Relaxed structures from a DFT study of the Σ17 (223) twin boundary in B20 CoSi

They can include metastable forms and reference structures, such as a clean host or a free molecule. Learned potentials proposed many of the starting structures, and made any amorphous part.

One form of the boundary (94 Co and 94 Si atoms), relaxed in r2SCAN:
188
Lattice="6.1976 0 0 -3.0988 12.7767 0 0 0 25.65" pbc="T T T"
Si 3.516 0.179 0.003
Si 1.964 3.664 0.216
Co 5.068 1.853 0.362
Co -0.475 6.982 0.413
Si -1.72 11.308 0.373
Co 3.516 5.445 0.703
Co -0.222 4.339 0.909
Si 0.991 8.701 0.884
Si 3.526 7.722 1.076
Si 1.404 6.071 1.339
Si 1.959 11.172 1.383
Co 2.61 1.703 1.47
Co -1.142 9.377 1.529
Co 0.404 0.159 1.822
Si 4.098 3.434 1.868
Si 0.408 2.437 2.064
Co -0.238 11.844 2.063
Si -1.145 5.94 2.323
Co 1.983 4.118 2.44
Si 4.475 0.783 2.454
Co 2.608 9.218 2.601
Co 0.448 7.726 2.898
Co 2.893 6.597 3.076
Si -2.12 10.922 3.085
Si 0.392 9.963 3.266
Si 1.965 0.657 3.427
Co -0.514 3.956 3.511
Co 1.935 11.624 3.668
Si -1.712 8.364 3.75
Co 3.491 2.495 3.879
Si 0.998 5.688 3.855
Co -0.278 1.373 4.141
Si 1.365 3.069 4.43
Si 3.577 4.745 4.372
Co -1.096 6.345 4.514
Si 2.02 8.113 4.532
Co -0.525 11.451 4.767
Si 4.064 0.538 5.119
Co 3.474 10.011 5.189
Si -2.679 12.304 5.332
Co 1.922 1.21 5.598
Si 4.925 2.977 5.625
Co 0.379 4.702 5.683
Co -0.557 8.833 5.785
Si 1.27 10.395 5.754
Si 2.21 5.941 6.271
Si -0.239 6.729 6.555
Co 4.279 4.958 6.701
Co 1.866 8.251 6.678
Si 1.207 3.015 6.835
Co 5.811 1.173 6.974
Co 0.404 12.439 7.028
Si -1.076 10.697 7.09
Co 3.431 2.41 7.391
Si 4.025 8.434 7.491
Si 2.596 11.745 7.55
Si 1.745 0.734 7.887
Co 1.048 10.158 7.993
Co 0.485 5.069 8.059
Si 5.229 3.34 8.345
Co 2.749 6.542 8.324
Si 2.738 4.296 8.517
Co 0.211 7.714 8.5
Si 4.26 0.819 8.832
Si -1.366 6.003 8.89
Co 3.603 10.319 8.922
Co 1.124 2.638 9.039
Si 2.12 8.583 9.313
Co -0.454 11.826 9.336
Co 0.224 0.173 9.512
Si -0.462 9.577 9.633
Si 1.154 6.13 9.928
Co 4.239 7.926 9.977
Si 1.702 11.213 9.968
Co 3.597 2.796 10.067
Co -0.411 4.322 10.397
Si 2.106 1.072 10.525
Co 3.353 5.428 10.602
Si -0.422 2.06 10.723
Si -1.99 11.374 10.95
Co 4.237 0.391 11.093
Si 1.731 3.709 11.053
Co 0.474 8.061 11.116
Co 2.679 9.594 11.379
Si -0.992 6.337 11.545
Si 2.684 7.328 11.718
Co 0.222 10.706 11.659
Si 4.237 3.838 12.052
Co 1.135 5.637 12.147
Si -1.395 8.976 12.056
Co 0.486 0.558 12.219
Co 2.693 2.084 12.537
Si 2.104 11.611 12.615
Co 0.233 3.173 12.753
Si -0.418 12.598 12.828
Si 1.135 9.113 13.041
Si 4.819 1.469 13.198
Co 3.573 5.794 13.238
Co -1.969 10.924 13.187
Co -0.417 7.331 13.528
Si 2.108 4.076 13.709
Co 3.321 8.438 13.734
Si -0.427 5.054 13.901
Si 1.14 1.604 14.208
Si 1.695 6.706 14.164
Co 0.489 11.074 14.295
Co 4.24 3.4 14.354
Co 2.695 12.617 14.647
Si -0.999 9.343 14.693
Co 3.336 0.933 14.888
Si 2.691 10.34 14.889
Si 4.244 6.837 15.148
Co 1.116 8.658 15.265
Si -1.376 11.994 15.279
Co 0.491 3.559 15.426
Co 2.651 5.051 15.723
Si 5.219 1.854 15.91
Co 0.206 6.18 15.901
Si 2.707 2.814 16.091
Co 3.613 8.821 16.336
Si 1.134 12.12 16.252
Co 1.164 1.152 16.493
Si 4.811 4.413 16.575
Si 2.101 7.089 16.68
Co -0.392 10.282 16.704
Co 3.376 11.404 16.966
Si -0.479 8.031 17.197
Co 4.195 6.431 17.339
Si 1.734 9.708 17.255
Si 1.079 4.664 17.357
Co 3.624 1.325 17.592
Si -0.965 12.239 17.944
Co -0.375 2.766 18.014
Si 5.778 0.473 18.157
Co 1.177 11.566 18.423
Co 2.72 8.075 18.508
Si -1.826 9.8 18.45
Si 1.828 2.382 18.579
Co 3.656 3.944 18.61
Si 0.889 6.835 19.096
Si 3.338 6.047 19.38
Co 1.233 4.526 19.503
Co -1.18 7.818 19.526
Si 1.891 9.762 19.66
Co -2.713 11.604 19.799
Co 2.695 0.338 19.853
Si 4.174 2.08 19.915
Co -0.332 10.367 20.216
Si -0.926 4.343 20.316
Si 0.502 1.032 20.375
Si 1.353 12.043 20.712
Co 2.051 2.618 20.818
Co 2.614 7.708 20.884
Co 0.35 6.235 21.149
Si -2.13 9.437 21.17
Co 2.888 5.063 21.325
Si 0.36 8.481 21.342
Co -0.505 2.458 21.747
Si 4.465 6.773 21.715
Si -1.162 11.957 21.657
Co 1.974 10.139 21.864
Si 0.978 4.194 22.138
Co 3.553 0.95 22.161
Co 2.875 12.603 22.337
Si 3.56 3.2 22.458
Si 1.397 1.564 22.793
Co -1.14 4.851 22.802
Si 1.945 6.647 22.753
Co -0.498 9.981 22.892
Co 3.509 8.454 23.222
Si 0.992 11.705 23.35
Co -0.254 7.348 23.427
Si 3.521 10.717 23.548
Si 5.089 1.403 23.775
Co 2.625 4.716 23.941
Si 1.368 9.068 23.878
Co -1.138 12.385 23.918
Co 0.42 3.183 24.204
Si 4.091 6.439 24.37
Co 2.876 2.071 24.484
Si 0.414 5.449 24.543
Si 4.494 3.801 24.881
Si -1.138 8.938 24.877
Co 1.963 7.14 24.972
Co 2.613 12.219 25.044
Si 0.995 1.166 25.44
Co 0.406 10.693 25.362
Co 2.866 9.603 25.578

One form of the boundary (94 Co and 94 Si atoms), relaxed in r2SCAN:
188
Lattice="6.1976 0 0 -3.0988 12.7767 0 0 0 25.6046" pbc="T T T"
Si 3.535 0.223 0.027
Si 1.979 3.708 0.248
Co 5.084 1.897 0.381
Si -1.704 11.352 0.4
Co -0.459 7.022 0.47
Co 3.541 5.495 0.763
Co -0.205 4.379 0.94
Si 1.006 8.744 0.926
Si 3.536 7.757 1.126
Si 1.422 6.109 1.388
Si 1.976 11.215 1.409
Co 2.626 1.747 1.494
Co -1.13 9.417 1.544
Co 0.42 0.197 1.839
Si 4.107 3.481 1.9
Si 0.428 2.471 2.083
Co -0.222 11.885 2.088
Si 4.489 0.835 2.481
Co 1.988 4.157 2.466
Si -1.116 5.994 2.456
Co 2.621 9.251 2.64
Co 0.431 7.747 2.94
Co 2.926 6.614 3.144
Si -2.098 10.944 3.121
Si 0.393 9.998 3.31
Si 1.982 0.71 3.44
Co -0.497 4.003 3.502
Si -1.705 8.27 3.716
Co 1.961 11.669 3.677
Co 3.524 2.568 3.92
Si 0.935 5.737 3.889
Co -0.27 1.415 4.159
Si 1.391 3.131 4.452
Si 3.838 4.952 4.467
Si 1.967 8.205 4.589
Co -0.509 11.531 4.763
Si 4.074 0.598 5.149
Co 3.519 10.05 5.275
Si -2.667 12.336 5.327
Co -0.318 8.873 5.457
Co 1.924 1.24 5.605
Co 3.788 7.176 5.626
Si 4.959 3.01 5.666
Co 0.327 4.733 5.703
Si 1.313 10.474 5.745
Si 2.111 5.835 6.35
Si -0.308 6.762 6.464
Si 1.169 3.008 6.842
Co 4.237 4.915 6.817
Co 1.923 8.324 6.785
Co 5.814 1.142 6.977
Si -1.045 10.65 7.022
Co 0.411 12.43 7.031
Co 3.416 2.37 7.404
Si 4.153 8.321 7.581
Si 2.588 11.73 7.573
Si 1.735 0.708 7.891
Co 1.007 10.146 7.994
Co 0.456 5.042 8.082
Si 5.202 3.31 8.373
Co 2.705 6.509 8.358
Si 2.709 4.252 8.549
Co 0.177 7.676 8.491
Si 4.248 0.79 8.845
Si -1.387 5.952 8.931
Co 3.6 10.248 8.873
Co 1.104 2.603 9.047
Si 2.092 8.55 9.328
Co -0.482 11.786 9.324
Co 0.208 0.128 9.52
Si -0.476 9.536 9.643
Si 1.13 6.093 9.952
Co 4.223 7.878 9.999
Si 1.688 11.17 9.965
Co 3.578 2.753 10.086
Co -0.423 4.282 10.426
Si 2.089 1.029 10.53
Co 3.333 5.384 10.628
Si -0.438 2.018 10.733
Si -2.01 11.32 10.94
Co 4.22 0.345 11.094
Si 1.714 3.668 11.072
Co 0.456 8.02 11.129
Co 2.662 9.552 11.376
Si -1.011 6.293 11.581
Si 2.671 7.284 11.747
Co 0.208 10.661 11.659
Si 4.219 3.8 12.068
Si -1.41 8.929 12.075
Co 0.47 0.513 12.217
Co 1.122 5.599 12.172
Co 2.675 2.038 12.545
Si 2.088 11.569 12.614
Co 0.218 3.132 12.769
Si -0.436 12.554 12.83
Si 1.12 9.069 13.051
Si 4.803 1.425 13.202
Co -1.986 10.88 13.183
Co 3.558 5.755 13.272
Co -0.442 7.282 13.565
Si 2.093 4.032 13.728
Co 3.304 8.398 13.742
Si -0.437 5.019 13.928
Si 1.123 1.562 14.211
Si 1.677 6.668 14.19
Co 4.228 3.36 14.346
Co 0.473 11.03 14.297
Co 2.679 12.58 14.642
Si -1.008 9.295 14.702
Co 3.321 0.892 14.89
Si 2.67 10.306 14.886
Si 4.215 6.783 15.258
Co 1.11 8.62 15.268
Si -1.39 11.942 15.284
Co 0.478 3.526 15.443
Co 2.667 5.03 15.742
Si 5.196 1.832 15.923
Co 0.173 6.163 15.946
Si 2.706 2.779 16.112
Si 1.116 12.067 16.243
Co 3.596 8.773 16.304
Co 1.138 1.107 16.479
Si 4.803 4.506 16.519
Si 2.164 7.04 16.692
Co -0.426 10.208 16.722
Co 3.369 11.362 16.962
Si -0.739 7.825 17.27
Si 1.708 9.646 17.255
Si 1.132 4.572 17.391
Co 3.608 1.246 17.566
Si -0.975 12.178 17.951
Si 5.766 0.44 18.129
Co -0.42 2.727 18.077
Co 3.417 3.903 18.259
Co -0.689 5.6 18.428
Co 1.175 11.537 18.407
Si 1.786 2.303 18.548
Co 2.771 8.044 18.505
Si -1.86 9.766 18.468
Si 0.988 6.942 19.152
Si 3.407 6.015 19.266
Co 1.176 4.453 19.587
Co -1.138 7.862 19.619
Si 1.93 9.768 19.644
Co 2.688 0.347 19.833
Si 4.144 2.127 19.824
Co -2.715 11.635 19.78
Co -0.317 10.406 20.206
Si 0.511 1.047 20.375
Si -1.055 4.456 20.384
Si 1.364 12.068 20.693
Co 2.092 2.63 20.796
Co 2.643 7.734 20.885
Co 0.394 6.267 21.16
Si -2.103 9.467 21.175
Co 2.922 5.1 21.293
Si 0.39 8.524 21.352
Si -1.15 11.987 21.647
Co -0.501 2.529 21.676
Si 4.486 6.825 21.733
Co 1.995 10.174 21.849
Co 3.581 0.991 22.126
Si 1.007 4.227 22.13
Co 2.891 12.649 22.322
Si 3.575 3.241 22.445
Si 1.411 1.606 22.768
Co -1.124 4.899 22.801
Si 1.969 6.683 22.754
Co -0.479 10.024 22.888
Co 3.522 8.494 23.228
Si 1.01 11.748 23.332
Co -0.234 7.392 23.43
Si 3.537 10.759 23.535
Si 5.108 1.457 23.742
Co 2.643 4.757 23.931
Si 1.385 9.108 23.875
Co -1.121 12.431 23.896
Co 0.437 3.224 24.179
Si 4.11 6.483 24.383
Co 2.891 2.116 24.461
Si 0.428 5.492 24.549
Si 4.509 3.848 24.878
Si -1.12 8.977 24.87
Co 1.977 7.178 24.974
Co 2.629 12.264 25.02
Co 0.424 10.738 25.348
Si 1.011 1.208 25.417
Co 2.881 9.644 25.571

One form of the boundary (94 Co and 94 Si atoms), relaxed in r2SCAN:
188
Lattice="6.1976 0 0 -3.0988 12.7767 0 0 0 25.666" pbc="T T T"
Si 4.375 2.979 0.242
Si 0.682 10.649 0.328
Co 1.28 1.186 0.369
Co 1.92 6.293 0.391
Co -0.285 4.758 0.695
Si 3.394 8.018 0.827
Co 2.175 3.644 0.937
Si -0.28 7.031 1.016
Si 3.79 5.37 1.347
Si -1.837 10.503 1.322
Co 1.263 8.708 1.422
Co 5.013 1.027 1.48
Co -0.29 12.269 1.817
Si 0.301 2.747 1.894
Co 2.163 11.178 2.025
Si 2.834 1.761 2.131
Si 1.273 5.242 2.331
Si 0.69 0.121 2.437
Co 4.37 3.436 2.483
Co -1.185 8.558 2.513
Co 2.822 7.021 2.811
Co -0.914 5.918 3.024
Si 0.3 10.269 2.996
Si 2.796 9.286 3.178
Si 1.248 12.754 3.446
Si 0.69 7.656 3.486
Co 1.941 3.268 3.594
Co -1.851 10.941 3.597
Co -0.315 1.782 3.901
Si 3.385 4.999 3.96
Co 2.167 0.645 4.202
Si -0.248 4.025 4.222
Si 4.361 7.53 4.438
Co 1.264 5.71 4.543
Si 3.785 2.318 4.782
Co 1.92 10.746 4.776
Si -2.847 12.529 4.95
Co -0.283 9.286 4.978
Co 2.152 8.18 5.195
Si -0.354 11.532 5.414
Si 1.279 2.314 5.546
Co -1.224 5.543 5.556
Co 4.427 0.285 5.682
Si 3.806 9.802 5.683
Co 2.83 4.09 6.003
Si 0.35 7.016 6.144
Si 2.853 6.325 6.254
Co -1.694 7.875 6.643
Si 5.025 3.718 6.786
Co 1.234 0.394 6.889
Si 0.467 9.31 7.082
Co 3.426 2.012 7.245
Si 2.631 11.58 7.201
Co 2.588 9.372 7.502
Co 0.908 3.05 7.557
Si 0.249 12.528 7.596
Co -1.233 10.714 7.716
Si 5.51 1.363 7.814
Co 4.201 5.73 7.983
Co 0.313 7.266 8.345
Si 2.825 3.958 8.366
Si 0.29 5.01 8.546
Si 2.456 6.823 8.847
Si 1.845 1.481 8.892
Co 1.133 10.979 8.948
Co 4.966 3.327 9.045
Co -2.833 12.488 9.277
Si -0.408 9.206 9.402
Si 3.397 10.158 9.478
Co 4.037 0.845 9.564
Si -1.281 6.847 9.869
Si -0.718 11.859 9.941
Co 1.821 8.591 10.02
Co 1.192 3.475 10.091
Co 3.384 5.016 10.343
Si -0.286 1.741 10.511
Co 0.938 6.124 10.588
Si 3.379 2.739 10.717
Si 1.83 12.003 10.936
Si -0.676 4.415 11.027
Co 1.828 1.044 11.104
Co -1.938 8.765 11.09
Co 0.256 10.262 11.406
Si 2.805 7.034 11.507
Co -2.176 11.366 11.635
Si 0.29 8.007 11.74
Si 1.842 4.537 12.007
Co -1.265 6.343 12.123
Si 2.39 9.652 12.054
Co 4.283 1.21 12.203
Co 0.29 2.753 12.507
Si -0.304 12.27 12.623
Co 4.029 3.853 12.71
Si 0.275 0.48 12.817
Si -1.276 9.797 13.075
Si 2.417 2.128 13.161
Co 1.178 6.484 13.224
Co 1.819 11.591 13.202
Co 3.384 8.019 13.528
Si -0.295 4.759 13.66
Si 3.379 5.745 13.849
Co 0.924 9.133 13.77
Si 4.936 2.273 14.155
Si -0.691 7.407 14.18
Co 1.836 4.068 14.255
Co -1.914 11.75 14.313
Co 3.388 0.508 14.65
Si 2.798 10.03 14.727
Co 0.936 1.598 14.858
Si 0.265 11.016 14.964
Si 1.826 7.535 15.164
Co 4.283 4.219 15.346
Co -1.271 9.341 15.316
Si 2.409 12.656 15.27
Co 0.277 5.756 15.644
Si 2.799 2.508 15.829
Co 4.013 6.858 15.857
Si 0.303 3.491 16.011
Si 1.85 0.023 16.279
Si 2.409 5.121 16.319
Co 4.95 1.836 16.43
Co 1.158 9.509 16.427
Co 3.414 10.995 16.734
Si -0.286 7.778 16.793
Co 0.932 12.132 17.035
Si 3.347 8.752 17.055
Si -1.262 5.247 17.271
Co 1.835 7.067 17.376
Co 1.178 2.031 17.609
Si -0.687 10.459 17.615
Si 5.946 0.248 17.783
Co 3.381 3.491 17.811
Co 0.946 4.597 18.028
Si 3.453 1.245 18.247
Co 4.323 7.234 18.389
Si 1.82 10.463 18.379
Si -0.707 2.975 18.516
Co -1.328 12.491 18.515
Co 0.269 8.687 18.836
Si 2.749 5.761 18.977
Si 0.246 6.452 19.087
Co 4.793 4.902 19.476
Si -1.926 9.059 19.619
Co 1.865 12.382 19.723
Si 2.632 3.467 19.915
Si 0.468 1.197 20.034
Co -0.327 10.764 20.078
Co 0.511 3.404 20.335
Si 2.85 0.249 20.429
Co 2.191 9.726 20.39
Co 4.331 2.062 20.549
Si -2.412 11.414 20.647
Co -1.102 7.046 20.816
Co 2.786 5.511 21.178
Si 0.274 8.819 21.199
Si 2.809 7.766 21.379
Si 0.643 5.954 21.68
Si 1.253 11.296 21.725
Co 1.966 1.797 21.781
Co -1.867 9.45 21.878
Co 5.931 0.288 22.11
Si 3.507 3.57 22.235
Si -0.299 2.619 22.311
Co -0.938 11.932 22.397
Si 4.38 5.929 22.702
Si 3.817 0.917 22.774
Co 1.278 4.186 22.853
Co 1.907 9.302 22.924
Co -0.285 7.761 23.176
Si 3.385 11.036 23.344
Co 2.161 6.653 23.421
Si -0.281 10.038 23.55
Si 1.269 0.774 23.769
Co 5.037 4.012 23.923
Si 3.775 8.361 23.86
Co 1.271 11.733 23.937
Co 2.842 2.514 24.239
Si 0.293 5.743 24.34
Co 5.275 1.41 24.468
Si 2.809 4.77 24.573
Si 1.257 8.24 24.84
Si 0.709 3.125 24.887
Co 4.364 6.434 24.956
Co -1.184 11.567 25.036
Co 2.809 10.024 25.34
Si 3.403 0.506 25.456
Co -0.93 8.923 25.543
Si 2.824 12.297 25.65

One form of the boundary (94 Co and 94 Si atoms), relaxed in r2SCAN:
188
Lattice="6.1976 0 0 -3.0988 12.7767 0 0 0 25.4996" pbc="T T T"
Si 3.532 0.242 0.021
Si 1.968 3.739 0.246
Co 5.084 1.923 0.383
Si -1.708 11.363 0.394
Co -0.469 7.023 0.472
Co 3.524 5.51 0.758
Co -0.217 4.402 0.947
Si 1.002 8.743 0.924
Si 3.538 7.765 1.129
Si 1.404 6.137 1.441
Si 1.977 11.233 1.393
Co 2.618 1.777 1.471
Co -1.125 9.426 1.551
Co 0.422 0.232 1.837
Si 4.105 3.501 1.883
Si 0.42 2.515 2.114
Co -0.217 11.908 2.058
Si 4.497 0.841 2.447
Si -1.125 5.964 2.412
Co 1.989 4.19 2.491
Co 2.634 9.28 2.625
Co 0.452 7.773 2.97
Si -2.094 10.999 3.081
Co 2.873 6.667 3.183
Si 0.409 10.034 3.251
Si 1.99 0.732 3.42
Co -0.507 3.989 3.614
Co 1.963 11.7 3.654
Co 3.522 2.487 3.832
Si -1.689 8.433 3.769
Si 1.005 5.677 4.141
Co -0.251 1.459 4.169
Si 3.539 4.739 4.398
Si 1.44 3.228 4.539
Si 1.951 8.322 4.541
Co -1.101 6.418 4.596
Co -0.486 11.53 4.728
Si 4.079 0.586 5.108
Co 3.548 10.141 5.203
Si -2.652 12.378 5.312
Co 1.934 1.263 5.587
Si 4.898 2.965 5.609
Co -0.388 8.801 5.728
Si 1.307 10.512 5.735
Si 3.301 6.744 5.875
Co 1.954 4.943 6.113
Si 0.296 6.555 6.408
Co 4.345 4.811 6.75
Co 2.124 8.467 6.692
Si 1.19 2.982 6.895
Co 5.831 1.185 6.956
Si -1.047 10.692 7.014
Co 0.43 12.442 6.999
Co 3.436 2.321 7.385
Si 2.617 11.735 7.529
Si -1.933 8.412 7.576
Si 1.75 0.7 7.875
Co 0.46 4.972 8.034
Co 1.036 10.162 7.973
Co 2.688 6.463 8.146
Si 5.217 3.282 8.332
Si 2.723 4.245 8.442
Co 0.208 7.65 8.387
Si 4.264 0.774 8.823
Si -1.398 5.93 8.805
Co 3.603 10.263 8.866
Co 1.113 2.576 9.065
Si 2.114 8.519 9.241
Co -0.478 11.785 9.294
Co 0.214 0.118 9.486
Si -0.455 9.519 9.585
Si 1.138 6.071 9.87
Co 4.228 7.847 9.915
Si 1.691 11.156 9.929
Co 3.584 2.754 10.033
Co -0.428 4.271 10.376
Si 2.097 1.016 10.5
Co 3.336 5.381 10.542
Si -0.439 2.008 10.705
Si -2.003 11.303 10.901
Si 1.721 3.67 11.026
Co 4.227 0.33 11.056
Co 0.47 7.997 11.056
Co 2.672 9.519 11.325
Si -1.003 6.281 11.504
Co 0.208 10.637 11.61
Si 2.675 7.262 11.681
Si 4.218 3.803 12.014
Si -1.403 8.904 12.006
Co 1.13 5.593 12.118
Co 0.471 0.49 12.176
Co 2.682 2.034 12.493
Si 2.092 11.536 12.565
Co 0.217 3.128 12.722
Si -0.433 12.534 12.771
Si 1.131 9.037 12.996
Si 4.807 1.414 13.144
Co -1.985 10.853 13.133
Co 3.568 5.754 13.222
Co -0.426 7.266 13.508
Si 2.097 4.034 13.674
Co 3.315 8.375 13.697
Si -0.439 5.012 13.879
Si 1.121 1.543 14.143
Si 1.695 6.64 14.191
Co 0.481 10.999 14.221
Co 4.223 3.351 14.301
Si -1.006 9.276 14.633
Co 2.677 12.545 14.587
Co 3.316 0.868 14.808
Si 2.678 10.262 14.863
Si 4.224 6.812 15.162
Co 1.11 8.586 15.241
Si -1.398 11.936 15.197
Co 0.465 3.496 15.374
Co 2.647 5.004 15.72
Si 5.193 1.778 15.831
Co 0.226 6.11 15.932
Si 2.69 2.742 16.001
Si 1.109 12.045 16.17
Co 1.136 1.077 16.404
Co 3.606 8.788 16.364
Si 4.787 4.343 16.519
Co -0.423 10.29 16.582
Si 2.094 7.1 16.891
Co 3.35 11.317 16.919
Si -0.44 8.038 17.148
Si 1.147 4.455 17.291
Co 4.2 6.358 17.346
Si 1.659 9.549 17.289
Co 3.585 1.246 17.478
Si -0.98 12.191 17.857
Co -0.449 2.636 17.953
Si 5.751 0.399 18.062
Co 1.165 11.514 18.337
Si -1.799 9.811 18.359
Si 1.792 2.265 18.485
Co 3.487 3.976 18.478
Si -0.202 6.032 18.624
Co 1.145 7.834 18.863
Si 2.803 6.222 19.158
Co 0.975 4.31 19.442
Co -1.246 7.966 19.499
Si 1.909 9.795 19.645
Co 2.669 0.335 19.749
Co -2.732 11.592 19.705
Si 4.146 2.084 19.764
Co -0.337 10.455 20.134
Si 0.481 1.041 20.279
Si 5.032 4.365 20.326
Si 1.349 12.077 20.625
Co 2.063 2.615 20.722
Co 2.639 7.804 20.784
Co 0.411 6.314 20.896
Co 2.891 5.127 21.137
Si -2.118 9.495 21.081
Si 0.376 8.531 21.192
Co -0.504 2.514 21.616
Si 4.497 6.847 21.554
Si -1.165 12.003 21.573
Co 1.986 10.201 21.815
Co 3.577 0.992 22.044
Si 0.985 4.258 21.991
Co 2.885 12.658 22.236
Si 3.554 3.258 22.335
Si 1.961 6.705 22.62
Si 1.408 1.621 22.679
Co -1.13 4.929 22.664
Co -0.485 10.022 22.782
Co 3.527 8.506 23.126
Si 1.002 11.76 23.25
Co -0.237 7.396 23.292
Si 3.538 10.769 23.455
Si 5.102 1.474 23.65
Co 2.629 4.78 23.806
Si 1.378 9.106 23.776
Co -1.128 12.446 23.806
Co 0.427 3.258 24.075
Si 4.102 6.496 24.254
Co 2.891 2.14 24.36
Si 0.424 5.514 24.431
Si 4.501 3.873 24.755
Si -1.12 8.974 24.763
Co 1.969 7.183 24.868
Co 2.628 12.287 24.926
Co 0.416 10.743 25.243
Si 1.007 1.241 25.315
Co 2.882 9.649 25.472

The cleaved cell (94 Co and 94 Si atoms, net moment 11.5 μB), relaxed in r2SCAN:
188
Lattice="6.1976 0 0 -3.0988 12.7767 0 0 0 38.6046" pbc="T T F"
Co 0.2 4.553 6.474
Si 1.19 10.515 6.665
Co 3.733 7.282 6.827
Si 4.908 2.89 6.864
Si 2.123 5.61 7.169
Co -0.49 8.854 7.196
Si -0.335 6.567 7.399
Co 3.336 9.879 7.415
Co 1.673 8.092 7.504
Si 1.216 2.931 7.591
Co 4.24 4.894 7.835
Co 0.548 12.58 7.902
Si -0.992 10.951 8.034
Co 5.76 1.334 8.282
Si 2.709 11.833 8.289
Co 3.323 2.373 8.41
Si 1.694 0.679 8.659
Si 4.115 8.333 8.784
Co 1.093 10.134 8.946
Co 0.479 5.054 9.019
Co 2.649 6.528 9.247
Si 5.184 3.341 9.366
Si 2.679 4.283 9.496
Co 0.222 7.652 9.468
Si 4.215 0.814 9.856
Co 1.123 2.631 9.942
Si -1.417 5.943 9.872
Co 3.52 10.366 9.968
Co -0.452 11.795 10.242
Si 2.085 8.573 10.371
Co 0.282 0.176 10.504
Si -0.464 9.554 10.599
Si 1.128 6.082 10.92
Si 1.686 11.221 10.945
Co 4.209 7.883 11.001
Co 3.539 2.792 11.055
Co -0.429 4.276 11.382
Si 2.102 1.049 11.487
Co 3.33 5.408 11.589
Si -0.432 2.025 11.697
Si -1.982 11.347 11.928
Si 1.703 3.694 12.044
Co 4.218 0.368 12.078
Co 0.453 8.031 12.102
Co 2.664 9.568 12.401
Si -1.019 6.313 12.555
Co 0.209 10.684 12.639
Si 2.658 7.297 12.736
Si 4.211 3.824 13.041
Co 1.107 5.615 13.147
Si -1.407 8.953 13.06
Co 0.47 0.531 13.202
Co 2.673 2.057 13.51
Si 2.092 11.583 13.599
Co 0.214 3.154 13.736
Si -0.435 12.574 13.812
Si 1.111 9.089 14.033
Si 4.803 1.443 14.177
Co 3.557 5.772 14.247
Co -1.982 10.902 14.17
Co -0.447 7.305 14.547
Si 2.09 4.049 14.697
Co 3.299 8.407 14.741
Si -0.444 5.041 14.903
Si 1.124 1.58 15.187
Si 1.675 6.682 15.171
Co 4.225 3.375 15.311
Co 0.474 11.054 15.284
Co 2.679 12.595 15.64
Si -1.013 9.32 15.682
Co 3.318 0.911 15.868
Si 2.67 10.324 15.875
Si 4.218 6.802 16.244
Co 1.115 8.637 16.253
Si -1.392 11.96 16.272
Co 0.476 3.542 16.402
Co 2.669 5.047 16.707
Si 5.195 1.844 16.881
Co 0.175 6.182 16.933
Si 2.703 2.796 17.085
Si 1.11 12.091 17.234
Co 3.593 8.795 17.298
Co 1.137 1.123 17.469
Si 4.803 4.522 17.468
Si 2.172 7.048 17.685
Co -0.434 10.234 17.7
Co 3.364 11.38 17.989
Si 1.145 4.59 18.349
Si -0.728 7.848 18.258
Si 1.698 9.653 18.259
Co 3.607 1.285 18.564
Si -0.968 12.212 18.931
Co -0.438 2.795 18.977
Si 5.763 0.486 19.141
Co 3.439 3.906 19.217
Co -0.702 5.532 19.441
Co 1.18 11.56 19.401
Co 2.763 8.051 19.504
Si -1.835 9.758 19.47
Si 1.766 2.329 19.554
Si 0.975 6.947 20.139
Si 3.393 6.018 20.277
Co 1.242 4.511 20.553
Co -1.139 7.837 20.619
Si 1.92 9.771 20.641
Co 2.69 0.349 20.834
Si 4.157 2.124 20.822
Co -2.72 11.629 20.761
Co -0.323 10.399 21.217
Si 0.498 1.049 21.37
Si -1.044 4.443 21.413
Si 1.354 12.062 21.7
Co 2.096 2.613 21.797
Co 2.639 7.72 21.892
Co 0.427 6.268 22.176
Si -2.105 9.461 22.181
Co 2.909 5.133 22.335
Si 0.392 8.525 22.354
Si -1.151 11.99 22.649
Co -0.503 2.521 22.699
Si 4.496 6.829 22.745
Co 2 10.165 22.85
Co 3.581 0.984 23.139
Si 1.016 4.203 23.135
Co 2.888 12.642 23.319
Si 3.563 3.241 23.452
Si 1.413 1.605 23.774
Co -1.113 4.902 23.805
Si 1.983 6.69 23.79
Co -0.475 10.017 23.892
Co 3.526 8.488 24.235
Si 1.015 11.741 24.335
Co -0.226 7.373 24.442
Si 3.54 10.757 24.539
Si 5.111 1.456 24.76
Si 1.391 9.103 24.882
Co -1.119 12.432 24.898
Co 2.657 4.752 24.954
Co 0.441 3.224 25.197
Si 4.115 6.478 25.405
Co 2.899 2.113 25.469
Si 0.441 5.485 25.573
Si 4.518 3.846 25.904
Si -1.111 8.971 25.861
Co 1.983 7.177 26.009
Co 2.643 12.266 26.026
Co 0.434 10.743 26.339
Si 1.017 1.215 26.422
Si 3.548 0.227 26.631
Co 2.885 9.641 26.578
Si 1.985 3.703 26.871
Co 5.095 1.906 27.021
Si -1.697 11.349 27.008
Co -0.454 7.009 27.096
Co 3.552 5.485 27.402
Co -0.204 4.386 27.588
Si 1.019 8.747 27.555
Si 3.54 7.753 27.725
Si 1.414 6.095 28.034
Si 1.988 11.198 28.006
Co 2.634 1.745 28.107
Co -1.101 9.41 28.091
Co 0.441 0.234 28.467
Si 4.133 3.467 28.554
Co -0.208 11.876 28.672
Si 0.438 2.504 28.751
Si 4.498 0.846 29.087
Co 1.997 4.141 29.081
Si -1.094 5.982 29.112
Co 2.633 9.233 29.299
Co 0.425 7.743 29.564
Co 2.9 6.596 29.771
Si -2.064 10.89 29.804
Si 2.009 0.711 30.027
Si 0.461 9.989 30.022
Si -1.692 8.235 30.112
Co -0.422 4.046 30.24
Co 2.013 11.723 30.205
Co 3.574 2.503 30.604
Si 0.951 5.752 30.61
Co -0.233 1.426 30.768
Si 3.655 4.757 30.765
Co -0.454 11.614 31.232
Si 1.389 3.112 31.271
Si 2.003 8.167 31.334
Si 4.096 0.476 31.716
Si -2.565 12.247 31.824
Co 1.984 1.173 32.131
